Relaxed structures: P4132 Ta3Al2C(100) on P-31m CdAs2O6(10-10)

1 cell of Ta3Al2C(100) on 2 of CdAs2O6(10-10), with [001] along [1-21-3]; the film is strained by −2.1% and −2.7% in the plane and +2.1% along its normal. The learned potential PET-MAD placed the film on the substrate, for up to three pairs of terminations. DFT then relaxed up to 6 Å on each side of the interface, with the rest of the substrate held and the rest of the film rigid, and the same atoms of each slab alone.

The interface (14 Al, 20 As, 7 C, 10 Cd, 60 O and 21 Ta atoms), relaxed in r2SCAN+rVV10:
132
Lattice="4.8442 4.8772 0 -4.8442 4.8772 0 0 0 48" pbc="T T F"
O -1.245 1.444 7.072
O 1.259 3.412 7.054
O -1.245 6.322 7.072
O 1.259 8.289 7.054
As -2.419 7.308 7.674
As 2.425 7.308 7.674
Cd -0.002 4.877 8.676
Cd 4.842 4.877 8.676
O -1.722 3.436 8.999
O 3.122 3.436 8.999
O -3.124 6.314 9.001
O 1.72 6.314 9.001
As -2.422 7.314 10.408
As 2.422 7.314 10.408
O -0.917 1.403 10.52
O 0.917 3.471 10.519
O -0.917 6.28 10.52
O 0.917 8.349 10.519
O -1.513 3.456 11.604
O 3.331 3.456 11.604
O -3.331 6.298 11.607
O 1.514 6.298 11.607
As 0 2.437 11.744
As 0 7.315 11.744
O -0.602 1.415 13.147
O 0.602 3.462 13.147
Cd -2.422 4.877 13.147
Cd 2.422 4.877 13.147
O -0.602 6.293 13.147
O 0.602 8.339 13.147
As 0 2.439 14.545
As 0 7.316 14.545
O -1.512 3.462 14.723
O 3.332 3.462 14.723
O -3.332 6.293 14.723
O 1.512 6.293 14.723
O -0.91 1.415 15.766
O 0.91 3.462 15.766
O -0.91 6.293 15.766
O 0.91 8.339 15.766
As -2.422 2.439 15.944
As 2.422 2.439 15.944
Cd 0 0 17.342
O -1.82 3.462 17.342
O 3.025 3.462 17.342
Cd 0 4.877 17.342
O -3.025 6.293 17.342
O 1.82 6.293 17.342
As -2.422 2.439 18.74
As 2.422 2.439 18.74
O -0.91 1.415 18.918
O 0.91 3.462 18.918
O -0.91 6.293 18.918
O 0.91 8.339 18.918
O -1.512 3.462 19.961
O 3.332 3.462 19.961
O -3.332 6.293 19.961
O 1.512 6.293 19.961
As 0 2.439 20.139
As 0 7.316 20.139
O -0.602 1.415 21.537
O 0.602 3.462 21.537
Cd -2.422 4.877 21.537
Cd 2.422 4.877 21.537
O -0.602 6.293 21.537
O 0.602 8.339 21.537
As -0.012 2.444 22.925
As 0.013 7.314 22.932
O -1.513 3.463 23.111
O 3.337 3.47 23.107
O -3.343 6.294 23.101
O 1.519 6.301 23.154
O 0.915 3.468 24.132
O 0.911 8.368 24.141
O -0.912 1.438 24.189
O -0.918 6.303 24.152
As 2.415 2.441 24.301
As -2.416 2.486 24.381
Cd 4.793 4.856 25.645
O -1.759 3.532 25.732
O 2.986 3.458 25.722
Cd 0.088 4.888 25.668
O -3.098 6.299 25.707
O 1.809 6.415 25.8
As -2.335 7.193 27.087
As -2.518 2.669 27.232
O -0.866 6.308 27.235
O 0.978 8.693 27.336
O 0.724 4.426 27.782
O 3.319 4.377 28.39
Ta 0.106 5.8 29.025
Al 0.108 8.725 28.953
C 0.397 1.796 29.097
Ta 1.588 3.451 29.336
Ta 3.265 6.231 29.366
Al -1.638 4.224 30.278
C 1.623 5.36 30.488
Ta -4.022 5.667 30.862
Al -1.512 6.775 31.09
Ta 1.203 7.527 31.142
Ta 3.155 4.673 31.837
Al -0.9 2.522 32.078
Ta 0.362 5.016 32.314
C 0.362 9.122 32.419
Al 1.602 2.526 32.895
Ta -2.407 4.638 33.036
Ta -0.408 7.529 33.65
Al 2.264 6.669 33.821
Ta -0.029 0.597 34.212
C -0.76 5.458 34.206
Al 2.294 4.229 34.639
Ta -0.409 3.402 34.802
Ta -2.395 6.28 35.464
Al -3.219 3.553 35.61
C 0.407 1.771 36.03
Ta 0.402 5.91 36.018
Al -0.823 8.425 36.444
Ta 3.204 6.274 36.589
Ta 1.216 3.402 37.237
Al -1.49 4.216 37.426
Ta -3.989 5.45 37.845
C 1.599 5.466 37.816
Al -1.518 6.688 38.262
Ta 1.217 7.534 38.337
Ta 3.245 4.676 39.036
Al -0.812 2.485 39.279
Ta 0.357 5.014 39.486
C 0.401 9.158 39.712
Ta -2.435 4.642 40.126
Al 1.725 2.591 40.156
Ta -0.368 7.451 40.679
Al 2.17 6.586 40.952

The strained slab of P4132 Ta3Al2C(100) alone (14 Al, 7 C and 21 Ta atoms), relaxed in r2SCAN+rVV10:
42
Lattice="4.8442 4.8772 0 -4.8442 4.8772 0 0 0 25.6" pbc="T T F"
C 0.248 1.737 6.843
Ta 0.218 5.873 6.919
Al -0.753 8.466 7.05
Ta 3.139 6.227 7.165
Ta 1.167 3.361 7.672
Al -1.612 4.181 7.927
C 1.557 5.443 8.396
Ta -4.05 5.512 8.548
Al -1.53 6.698 8.876
Ta 1.183 7.553 8.991
Ta 3.153 4.688 9.613
Al -0.87 2.539 9.796
Ta 0.361 5.029 10.2
C 0.353 9.145 10.255
Al 1.589 2.52 10.627
Ta -2.419 4.653 10.826
Ta -0.435 7.541 11.47
Al 2.268 6.699 11.606
Ta -0.053 0.615 12.02
C -0.807 5.474 12.032
Al 2.271 4.243 12.437
Ta -0.433 3.417 12.6
Ta -2.418 6.295 13.262
Al -3.243 3.568 13.408
C 0.383 1.786 13.828
Ta 0.379 5.925 13.815
Al -0.846 8.439 14.242
Ta 3.18 6.289 14.387
Ta 1.193 3.416 15.034
Al -1.514 4.231 15.223
Ta -4.012 5.464 15.643
C 1.576 5.481 15.614
Al -1.541 6.702 16.06
Ta 1.194 7.549 16.134
Ta 3.221 4.691 16.833
Al -0.836 2.499 17.077
Ta 0.333 5.029 17.283
C 0.378 9.172 17.509
Ta -2.459 4.656 17.924
Al 1.702 2.605 17.953
Ta -0.392 7.466 18.476
Al 2.146 6.601 18.749

The interface (14 Al, 20 As, 7 C, 10 Cd, 60 O and 21 Ta atoms), relaxed in r2SCAN+rVV10:
132
Lattice="4.8442 4.8772 0 -4.8442 4.8772 0 0 0 46.08" pbc="T T F"
O -1.245 1.444 6.531
O 1.259 3.412 6.513
O -1.245 6.322 6.531
O 1.259 8.289 6.513
As -2.419 7.308 7.133
As 2.425 7.308 7.133
Cd -0.002 4.877 8.135
Cd 4.842 4.877 8.135
O -1.722 3.436 8.458
O 3.122 3.436 8.458
O -3.124 6.314 8.46
O 1.72 6.314 8.46
As -2.422 7.314 9.867
As 2.422 7.314 9.867
O -0.917 1.403 9.979
O 0.917 3.471 9.978
O -0.917 6.28 9.979
O 0.917 8.349 9.978
O -1.513 3.456 11.063
O 3.331 3.456 11.063
O -3.331 6.298 11.066
O 1.514 6.298 11.066
As 0 2.437 11.203
As 0 7.315 11.203
O -0.602 1.415 12.605
O 0.602 3.462 12.605
Cd -2.422 4.877 12.605
Cd 2.422 4.877 12.605
O -0.602 6.293 12.605
O 0.602 8.339 12.605
As 0 2.439 14.004
As 0 7.316 14.004
O -1.512 3.462 14.181
O 3.332 3.462 14.181
O -3.332 6.293 14.181
O 1.512 6.293 14.181
O -0.91 1.415 15.225
O 0.91 3.462 15.225
O -0.91 6.293 15.225
O 0.91 8.339 15.225
As -2.422 2.439 15.402
As 2.422 2.439 15.402
Cd 0 0 16.801
O -1.82 3.462 16.801
O 3.025 3.462 16.801
Cd 0 4.877 16.801
O -3.025 6.293 16.801
O 1.82 6.293 16.801
As -2.422 2.439 18.199
As 2.422 2.439 18.199
O -0.91 1.415 18.377
O 0.91 3.462 18.377
O -0.91 6.293 18.377
O 0.91 8.339 18.377
O -1.512 3.462 19.42
O 3.332 3.462 19.42
O -3.332 6.293 19.42
O 1.512 6.293 19.42
As 0 2.439 19.597
As 0 7.316 19.597
O -0.602 1.415 20.996
O 0.602 3.462 20.996
Cd -2.422 4.877 20.996
Cd 2.422 4.877 20.996
O -0.602 6.293 20.996
O 0.602 8.339 20.996
As 0.013 2.441 22.384
As -0.04 7.327 22.382
O 3.307 3.449 22.565
O -1.511 3.469 22.562
O -3.343 6.284 22.642
O 1.48 6.287 22.574
O -0.937 1.425 23.563
O 0.888 3.45 23.636
O 0.923 8.331 23.582
O -0.915 6.342 23.651
As 2.415 7.31 23.776
As 2.412 2.452 23.93
Cd -4.676 4.981 24.893
Cd 0.032 4.905 25.018
O 3.027 3.757 25.075
O -1.799 3.5 25.167
O 1.854 6.334 25.193
O -2.993 6.343 25.311
As -2.237 2.484 26.625
O -0.649 1.607 26.741
O -0.701 6.125 26.722
As 2.632 3.653 26.887
O -3.735 4.561 27.046
O 0.89 4.3 27.188
Ta -2.46 6.084 27.49
Al 4.45 5.029 27.871
Al 0.381 5.899 28.142
Ta -0.263 2.98 28.561
Ta -3.107 3.34 28.893
C 1.733 2.523 29.118
Al 2.798 5.723 29.672
Ta -1.106 7.869 29.696
Al -1.171 5.045 30.2
Ta 0.829 0.891 30.32
Ta 1.247 3.702 30.922
C 0.59 8.577 30.865
Al -1.259 2.602 31.288
Ta 0.902 6.554 31.465
Ta 3.739 4.549 32.108
Al -1.901 6.649 32.221
Ta -3.163 4.184 32.705
C 1.689 4.934 32.702
Al 0.483 1.824 33.073
Ta -0.366 4.533 33.237
Ta 2.499 6.56 33.919
Al -0.207 7.388 34.083
C -1.98 3.738 34.491
Ta 2.132 3.739 34.487
Al 4.638 4.967 34.888
Ta -2.343 5.793 35.043
Ta -0.355 2.911 35.69
Al 0.464 5.655 35.861
C 1.708 2.518 36.266
Ta -3.153 3.273 36.288
Al 2.927 5.686 36.684
Ta -1.09 7.824 36.865
Ta 0.867 0.923 37.503
Al -1.247 4.963 37.646
Ta 1.269 3.787 37.971
C 0.509 8.594 38.078
Al -1.139 2.439 38.598
Ta 0.875 6.527 38.778
Ta 3.758 4.418 39.34
Al -2.087 6.72 39.478
Ta -3.011 4.1 39.594
C 1.817 4.929 39.657

The strained slab of P4132 Ta3Al2C(100) alone (14 Al, 7 C and 21 Ta atoms), relaxed in r2SCAN+rVV10:
42
Lattice="4.8442 4.8772 0 -4.8442 4.8772 0 0 0 25.6" pbc="T T F"
Al 4.781 4.878 6.832
Ta -2.401 5.704 7.118
Ta -0.343 2.921 7.643
Al 0.372 5.702 7.68
C 1.683 2.568 8.064
Ta -3.098 3.303 8.314
Al 2.909 5.638 8.517
Ta -1.158 7.782 8.755
Ta 0.895 0.931 9.473
Al -1.231 4.968 9.546
Ta 1.238 3.734 9.921
C 0.491 8.627 9.971
Al -1.26 2.505 10.374
Ta 0.863 6.55 10.55
Ta 3.737 4.554 11.207
Al -1.924 6.704 11.356
Ta -3.15 4.173 11.775
C 1.693 4.923 11.764
Al 0.474 1.836 12.189
Ta -0.35 4.551 12.335
Ta 2.509 6.562 13.005
Al -0.197 7.39 13.169
C -1.97 3.74 13.577
Ta 2.142 3.741 13.573
Al 4.648 4.969 13.973
Ta -2.333 5.795 14.129
Ta -0.345 2.913 14.775
Al 0.474 5.657 14.947
C 1.718 2.521 15.351
Ta -3.143 3.275 15.373
Al 2.937 5.688 15.77
Ta -1.08 7.826 15.95
Ta 0.877 0.925 16.588
Al -1.237 4.965 16.732
Ta 1.279 3.789 17.056
C 0.519 8.596 17.164
Al -1.129 2.442 17.684
Ta 0.885 6.529 17.864
Ta 3.768 4.42 18.426
Al -2.077 6.722 18.564
Ta -3.001 4.103 18.68
C 1.827 4.932 18.743

The interface (14 Al, 20 As, 7 C, 10 Cd, 60 O and 21 Ta atoms), relaxed in r2SCAN+rVV10:
132
Lattice="4.8442 4.8772 0 -4.8442 4.8772 0 0 0 48" pbc="T T F"
O -1.245 1.444 7.205
O 1.259 3.412 7.187
O -1.245 6.322 7.205
O 1.259 8.289 7.187
As -2.419 7.308 7.807
As 2.425 7.308 7.807
Cd -0.002 4.877 8.809
Cd 4.842 4.877 8.809
O -1.722 3.436 9.132
O 3.122 3.436 9.132
O -3.124 6.314 9.134
O 1.72 6.314 9.134
As -2.422 7.314 10.541
As 2.422 7.314 10.541
O -0.917 1.403 10.653
O 0.917 3.471 10.652
O -0.917 6.28 10.653
O 0.917 8.349 10.652
O -1.513 3.456 11.737
O 3.331 3.456 11.737
O -3.331 6.298 11.74
O 1.514 6.298 11.74
As 0 2.437 11.877
As 0 7.315 11.877
O -0.602 1.415 13.279
O 0.602 3.462 13.279
Cd -2.422 4.877 13.279
Cd 2.422 4.877 13.279
O -0.602 6.293 13.279
O 0.602 8.339 13.279
As 0 2.439 14.678
As 0 7.316 14.678
O -1.512 3.462 14.855
O 3.332 3.462 14.855
O -3.332 6.293 14.855
O 1.512 6.293 14.855
O -0.91 1.415 15.899
O 0.91 3.462 15.899
O -0.91 6.293 15.899
O 0.91 8.339 15.899
As -2.422 2.439 16.076
As 2.422 2.439 16.076
Cd 0 0 17.475
O -1.82 3.462 17.475
O 3.025 3.462 17.475
Cd 0 4.877 17.475
O -3.025 6.293 17.475
O 1.82 6.293 17.475
As -2.422 2.439 18.873
As 2.422 2.439 18.873
O -0.91 1.415 19.051
O 0.91 3.462 19.051
O -0.91 6.293 19.051
O 0.91 8.339 19.051
O -1.512 3.462 20.094
O 3.332 3.462 20.094
O -3.332 6.293 20.094
O 1.512 6.293 20.094
As 0 2.439 20.271
As 0 7.316 20.271
O -0.602 1.415 21.67
O 0.602 3.462 21.67
Cd -2.422 4.877 21.67
Cd 2.422 4.877 21.67
O -0.602 6.293 21.67
O 0.602 8.339 21.67
As 0 2.431 23.058
As 0.01 7.317 23.068
O -3.328 6.29 23.192
O 1.517 6.306 23.231
O -1.507 3.462 23.261
O 3.343 3.452 23.274
O -0.907 1.385 24.257
O 0.924 3.442 24.276
O -0.927 6.251 24.258
O 0.909 8.322 24.339
As -2.437 7.264 24.445
As -2.405 2.425 24.477
Cd -0.05 4.906 25.779
O -3.145 6.2 25.782
O 1.815 6.242 25.809
O -1.719 3.34 25.906
O 3.059 3.294 25.915
Cd 4.71 4.853 25.894
As 2.168 2.366 27.264
O 0.816 3.505 27.333
As 2.435 7.136 27.306
O 3.598 5.831 27.677
O 0.099 6.104 27.885
O 0.35 8.915 28.591
Ta 0.66 4.557 29.087
Al -0.199 7.263 29.207
Ta 3.524 4.979 29.616
C -1.245 4.279 29.69
Al 2.199 2.418 30.165
Ta -3.241 4.462 30.173
Ta -0.566 2.574 30.908
Al 1.61 6.581 31.001
C -0.086 0.471 31.337
Ta -0.864 5.394 31.524
Al 1.616 4.149 31.893
Ta -0.538 8.186 32.023
Ta -3.397 6.155 32.652
Al -2.567 3.446 32.833
Ta 3.514 5.803 33.185
C -1.353 6.591 33.274
Al -0.118 3.452 33.657
Ta 0.714 6.185 33.817
Ta 2.698 3.312 34.495
Al 0.57 9.021 34.637
Ta -1.769 5.372 35.042
C 2.343 5.37 35.046
Al 0.57 1.727 35.447
Ta -2.135 2.553 35.61
Ta 0.717 4.551 36.245
Al -0.101 7.288 36.428
C -1.343 4.15 36.829
Ta 3.522 4.93 36.852
Al 2.295 2.424 37.253
Ta -3.387 4.572 37.407
Ta -0.495 2.545 38.032
Al 1.617 6.624 38.233
Ta -0.874 5.362 38.567
C -0.068 0.489 38.676
Al 1.621 4.136 39.077
Ta -0.551 8.174 39.2
Ta -3.239 6.235 39.846
Al -2.685 3.444 40.168
Ta 3.46 5.869 40.199
C -1.272 6.528 40.422
Al -0.11 3.366 40.874
Ta 0.605 6.081 40.855

The strained slab of P4132 Ta3Al2C(100) alone (14 Al, 7 C and 21 Ta atoms), relaxed in r2SCAN+rVV10:
42
Lattice="4.8442 4.8772 0 -4.8442 4.8772 0 0 0 25.6" pbc="T T F"
Ta 0.608 4.666 6.947
Al -0.144 7.368 6.934
C -1.275 4.261 7.398
Ta 3.461 4.873 7.645
Al 2.142 2.412 7.695
Ta -3.249 4.494 8.003
Ta -0.57 2.556 8.59
Al 1.596 6.605 8.749
C -0.072 0.498 9.158
Ta -0.882 5.398 9.248
Al 1.598 4.133 9.605
Ta -0.518 8.188 9.797
Ta -3.394 6.174 10.405
Al -2.564 3.443 10.577
Ta 3.503 5.801 10.967
C -1.357 6.593 11.012
Al -0.123 3.456 11.398
Ta 0.708 6.186 11.582
Ta 2.689 3.318 12.252
Al 0.564 9.029 12.393
Ta -1.775 5.38 12.797
C 2.337 5.378 12.801
Al 0.564 1.735 13.203
Ta -2.142 2.561 13.366
Ta 0.711 4.559 14.001
Al -0.108 7.296 14.184
C -1.349 4.158 14.584
Ta 3.515 4.938 14.607
Al 2.289 2.432 15.008
Ta -3.393 4.58 15.163
Ta -0.501 2.553 15.788
Al 1.611 6.632 15.989
Ta -0.88 5.37 16.322
C -0.075 0.497 16.432
Al 1.615 4.144 16.832
Ta -0.558 8.182 16.955
Ta -3.245 6.243 17.602
Al -2.691 3.452 17.923
Ta 3.454 5.877 17.955
C -1.278 6.536 18.178
Al -0.116 3.374 18.629
Ta 0.599 6.089 18.611
